Relaxed structures from a DFT study of an O vacancy holding one H in amorphous In-Ga-Zn oxide (In:Ga:Zn = 3:2:1)

They can include metastable forms and reference structures, such as a clean host or a free molecule. Learned potentials proposed many of the starting structures, and made any amorphous part.

A periodic cell (Ga24HIn36O101Zn12, charge +1), relaxed in r2SCAN:
174
Lattice="13.0278 0 0 0 13.0278 0 0 0 13.0278" pbc="T T T"
Ga 2.749 5.735 0.12
O 7.549 5.991 0.154
In 3.534 0.98 0.276
O 8.914 0.979 0.289
O 7.049 2.873 0.309
O 8.508 10.144 0.271
In 6.304 10.895 0.34
In 4.093 8.317 0.447
O 4.465 6.085 0.727
O 9.773 7.9 0.713
In 12.747 5.143 0.834
Ga 10.316 9.748 0.895
O 3.947 2.986 1.012
O 10.927 11.497 0.995
O 5.812 12.796 1.206
In 10.469 2.322 1.325
In 7.668 8.091 1.333
Ga 2.819 11.208 1.263
O 1.761 4.873 1.358
Zn 7.6 4.429 1.531
O 1.307 9.954 1.493
O 0.467 12.663 1.633
In 7.41 1.163 1.784
O 11.693 3.837 1.928
O 3.081 0.116 2.148
O 9.221 5.519 2.214
H 1.518 9.352 2.23
O 1.133 2.362 2.252
Ga 2.598 3.46 2.252
O 12.366 6.616 2.346
O 6.489 10.088 2.353
O 8.691 2.789 2.482
Ga 4.979 5.876 2.511
In 12.455 11.11 2.487
O 6.06 4.434 2.729
In 10.406 7.256 2.699
O 11.154 9.443 2.653
Ga 1.403 0.673 2.814
O 6.115 7.321 2.785
Ga 4.865 9.145 2.786
O 3.747 10.794 2.864
O 11.265 1.316 2.983
In 4.957 12.679 3.188
O 8.399 12.821 3.194
O 8.624 8.334 3.276
O 6.147 1.401 3.528
In 12.551 2.927 3.607
O 3.642 5.709 3.745
Zn 7.573 11.091 3.845
Ga 10.085 0.216 3.856
O 3.349 2.909 3.887
In 9.179 4.25 3.912
O 0.827 4.471 4.244
O 0.895 11.042 4.188
O 11.26 11.833 4.186
In 5.453 3.217 4.33
In 12.935 6.385 4.327
O 1.312 7.947 4.441
O 0.693 0.937 4.532
Zn 2.764 11.242 4.516
Zn 3.098 7.308 4.617
In 7.195 7.485 4.562
O 4.509 8.628 4.552
O 11.096 4.166 4.666
O 11.055 7.581 4.826
In 10.599 9.716 4.813
Zn 7.74 1.329 4.919
O 5.851 11.585 4.857
O 3.635 12.98 4.938
O 7.497 3.549 5.118
In 2.609 4.384 5.262
O 8.613 6 5.251
O 8.875 10.757 5.254
O 9.606 1.164 5.355
In 12.764 12.217 5.591
In 1.052 9.307 5.934
In 2.201 1.178 5.987
O 6.955 8.921 6.113
In 4.996 9.82 6.143
O 4.543 3.928 6.181
O 12.247 10.247 6.21
Ga 5.175 12.922 6.205
O 6.412 1.204 6.308
O 6.216 6.322 6.287
Ga 11.597 4.417 6.408
Ga 7.463 4.946 6.367
O 12.726 5.893 6.433
O 2.844 10.381 6.364
O 2.606 6.175 6.457
In 9.99 6.978 6.62
O 12.151 2.749 6.93
Zn 10.574 1.504 6.967
O 1.919 3.013 7.025
Zn 4.465 5.978 7.103
O 1.063 12.755 7.107
O 10.097 9.005 7.168
In 8.372 10.298 7.224
O 3.795 0.787 7.371
O 10.182 5.047 7.375
O 5.117 11.461 7.451
Ga 1.126 6.379 7.642
Ga 6.707 7.833 7.685
O 0.606 8.233 7.716
Zn 7.232 1.995 7.843
O 4.832 7.954 7.809
In 3.932 2.939 7.952
O 7.462 4.139 7.994
O 8.327 6.999 8.038
Zn 11.79 9.431 8.007
In 3.069 11.84 8.057
O 11.242 13.004 8.061
O 9.109 1.883 8.238
Ga 0.335 3.143 8.273
O 7.909 11.978 8.432
O 7.108 9.384 8.727
O 0.742 4.915 8.847
O 4.394 4.964 8.861
O 5.703 2.3 9.074
In 9.372 3.924 9.062
In 0.011 12.753 9.098
O 2.461 7.132 9.275
In 9.501 12.995 9.284
O 12.373 10.599 9.357
In 6.09 11.131 9.409
O 11.37 3.719 9.55
Ga 4.035 8.247 9.453
O 3.996 10.033 9.615
O 0.289 1.898 9.689
Zn 0.94 8.393 9.736
O 1.88 12.081 9.665
O 3.148 2.357 9.819
In 6.312 4.35 9.793
Ga 8.562 7.095 9.878
O 12.265 7.52 10.053
O 4.586 12.501 10.109
Ga 4.618 1.279 10.206
Ga 3.445 5.791 10.229
O 6.893 6.428 10.266
In 12.13 5.491 10.388
O 9.72 5.766 10.47
O 7.962 3.304 10.561
O 9.239 8.532 10.824
O 9.886 1.245 10.923
O 9.754 11.475 10.885
O 4.416 7.231 11.005
In 1.663 3.028 11.075
In 3.023 11.121 11.14
In 11.582 2.512 11.23
O 1.308 9.662 11.237
Ga 12.639 10.536 11.152
O 6.858 10.896 11.342
Ga 8.551 10.157 11.389
O 2.568 4.896 11.518
Zn 11.016 7.966 11.525
O 12.613 12.346 11.495
O 5.375 4.71 11.653
O 12.977 4.044 11.821
O 4.955 1.661 11.966
Ga 8.52 2.39 12.031
Ga 6.106 6.531 11.98
In 10.431 12.726 12.433
O 11.57 6.221 12.454
O 11.921 9.418 12.516
O 1.687 1.637 12.556
O 9.941 3.527 12.589
In 9.564 5.641 12.735
Ga 5.324 3.304 12.816
O 2.27 12.206 12.792
Ga 0.475 0.279 12.884
O 11.844 1.301 12.946
O 6.175 8.255 12.852
Zn 0.739 8.702 12.942
O 2.162 7.476 13.014
O 4.123 10.474 12.985

A periodic cell (Ga24HIn36O101Zn12, charge +1), relaxed in HSE06:
174
Lattice="13.0278 0 0 0 13.0278 0 0 0 13.0278" pbc="T T T"
Ga 2.749 5.745 0.105
O 7.574 5.969 0.157
In 3.454 1.036 0.253
O 8.927 0.979 0.318
O 7.048 2.849 0.317
O 8.511 10.154 0.277
In 6.319 10.897 0.347
In 4.107 8.32 0.482
O 4.457 6.085 0.731
O 9.766 7.915 0.736
In 12.718 5.154 0.83
Ga 10.314 9.743 0.914
O 3.91 3.015 0.977
O 10.94 11.484 0.983
Ga 2.856 11.228 1.229
In 10.459 2.323 1.336
O 1.735 4.894 1.331
In 7.666 8.09 1.347
O 5.898 12.764 1.251
O 1.339 9.986 1.467
Zn 7.618 4.424 1.553
O 0.47 12.676 1.623
In 7.429 1.157 1.808
O 11.692 3.83 1.908
O 3.094 0.15 2.119
Ga 2.584 3.495 2.239
H 1.553 9.397 2.207
O 1.137 2.378 2.258
O 9.172 5.521 2.318
O 6.506 10.071 2.349
O 12.334 6.595 2.364
O 8.695 2.783 2.499
Ga 4.981 5.883 2.51
In 12.458 11.124 2.477
O 6.038 4.426 2.712
In 10.382 7.233 2.698
O 11.169 9.459 2.664
Ga 1.416 0.687 2.798
O 6.118 7.314 2.819
Ga 4.87 9.173 2.785
O 3.768 10.837 2.835
O 11.272 1.342 2.997
In 4.957 12.7 3.176
O 8.627 8.334 3.27
O 8.413 12.853 3.26
O 6.138 1.408 3.529
In 12.549 2.956 3.588
O 3.631 5.718 3.729
Ga 10.113 0.243 3.891
O 3.357 2.948 3.856
Zn 7.583 11.094 3.859
In 9.167 4.229 3.954
O 0.91 11.027 4.151
O 11.279 11.848 4.187
In 5.452 3.221 4.313
O 0.821 4.478 4.251
In 12.918 6.389 4.331
O 0.732 0.914 4.52
O 1.29 7.936 4.472
O 4.437 8.691 4.537
Zn 2.777 11.232 4.497
Zn 3.084 7.314 4.581
In 7.231 7.47 4.556
O 11.085 4.142 4.68
O 11.028 7.578 4.829
In 10.618 9.708 4.799
O 5.847 11.588 4.843
Zn 7.745 1.282 4.921
O 3.641 12.982 4.929
O 7.474 3.561 5.127
In 2.615 4.384 5.245
O 8.602 6 5.293
O 8.893 10.717 5.263
O 9.624 1.179 5.386
In 12.816 12.189 5.547
In 2.204 1.155 5.991
In 1.07 9.292 5.957
O 6.937 8.912 6.081
In 4.999 9.826 6.129
O 4.532 3.897 6.17
O 12.267 10.234 6.184
Ga 5.176 12.912 6.194
O 6.439 1.16 6.322
O 6.194 6.319 6.287
Ga 11.588 4.42 6.414
Ga 7.434 4.948 6.378
O 12.716 5.892 6.418
O 2.833 10.394 6.365
O 2.596 6.149 6.456
In 9.979 6.981 6.631
Zn 10.578 1.5 7.011
O 12.145 2.764 6.951
O 1.933 2.99 7.01
Zn 4.446 5.979 7.116
O 1.043 12.757 7.095
O 10.102 8.994 7.192
In 8.384 10.279 7.228
O 3.795 0.777 7.361
O 10.197 5.066 7.397
O 5.115 11.45 7.439
Ga 1.111 6.365 7.621
Ga 6.69 7.833 7.649
O 0.611 8.217 7.718
Zn 7.224 1.993 7.85
O 4.824 7.954 7.807
In 3.937 2.93 7.949
O 7.457 4.144 8.004
O 8.306 7.015 8.033
Zn 11.799 9.455 7.994
In 3.084 11.84 8.05
O 11.234 13.024 8.135
Ga 0.375 3.127 8.243
O 9.095 1.88 8.267
O 7.935 11.942 8.453
O 7.089 9.383 8.689
O 0.725 4.904 8.822
O 4.4 4.948 8.863
O 5.696 2.304 9.084
In 9.357 3.923 9.061
In 0.02 12.753 9.098
O 2.479 7.133 9.276
In 9.492 12.996 9.311
O 12.375 10.606 9.357
In 6.099 11.121 9.408
Ga 4.05 8.246 9.458
O 11.326 3.719 9.595
O 4.016 10.029 9.628
O 1.89 12.074 9.641
O 0.295 1.913 9.672
Zn 0.954 8.368 9.743
O 3.145 2.356 9.815
In 6.315 4.349 9.805
Ga 8.542 7.12 9.865
O 12.296 7.486 10.088
O 4.601 12.502 10.088
Ga 4.614 1.279 10.21
Ga 3.454 5.791 10.222
O 6.907 6.408 10.293
In 12.13 5.473 10.379
O 9.706 5.787 10.438
O 7.965 3.323 10.58
O 9.236 8.539 10.824
O 9.86 1.245 10.948
O 9.741 11.489 10.909
O 4.439 7.212 10.986
In 1.647 3.042 11.051
Ga 12.646 10.537 11.146
In 3.036 11.132 11.125
In 11.564 2.513 11.243
O 1.321 9.68 11.218
O 6.855 10.871 11.344
Ga 8.556 10.159 11.404
O 2.568 4.898 11.505
Zn 11.022 7.959 11.529
O 12.616 12.343 11.493
O 5.387 4.692 11.665
O 12.969 4.047 11.807
O 4.924 1.644 11.979
Ga 8.516 2.379 12.039
Ga 6.107 6.512 11.994
In 10.415 12.725 12.448
O 1.628 1.652 12.526
O 11.522 6.191 12.455
O 11.938 9.412 12.501
O 9.927 3.52 12.601
In 9.525 5.608 12.62
Ga 5.331 3.286 12.823
O 2.294 12.231 12.769
Ga 0.448 0.28 12.877
O 11.818 1.296 12.941
O 6.18 8.217 12.875
Zn 0.78 8.736 12.926
O 2.194 7.493 12.998
O 4.14 10.481 12.967
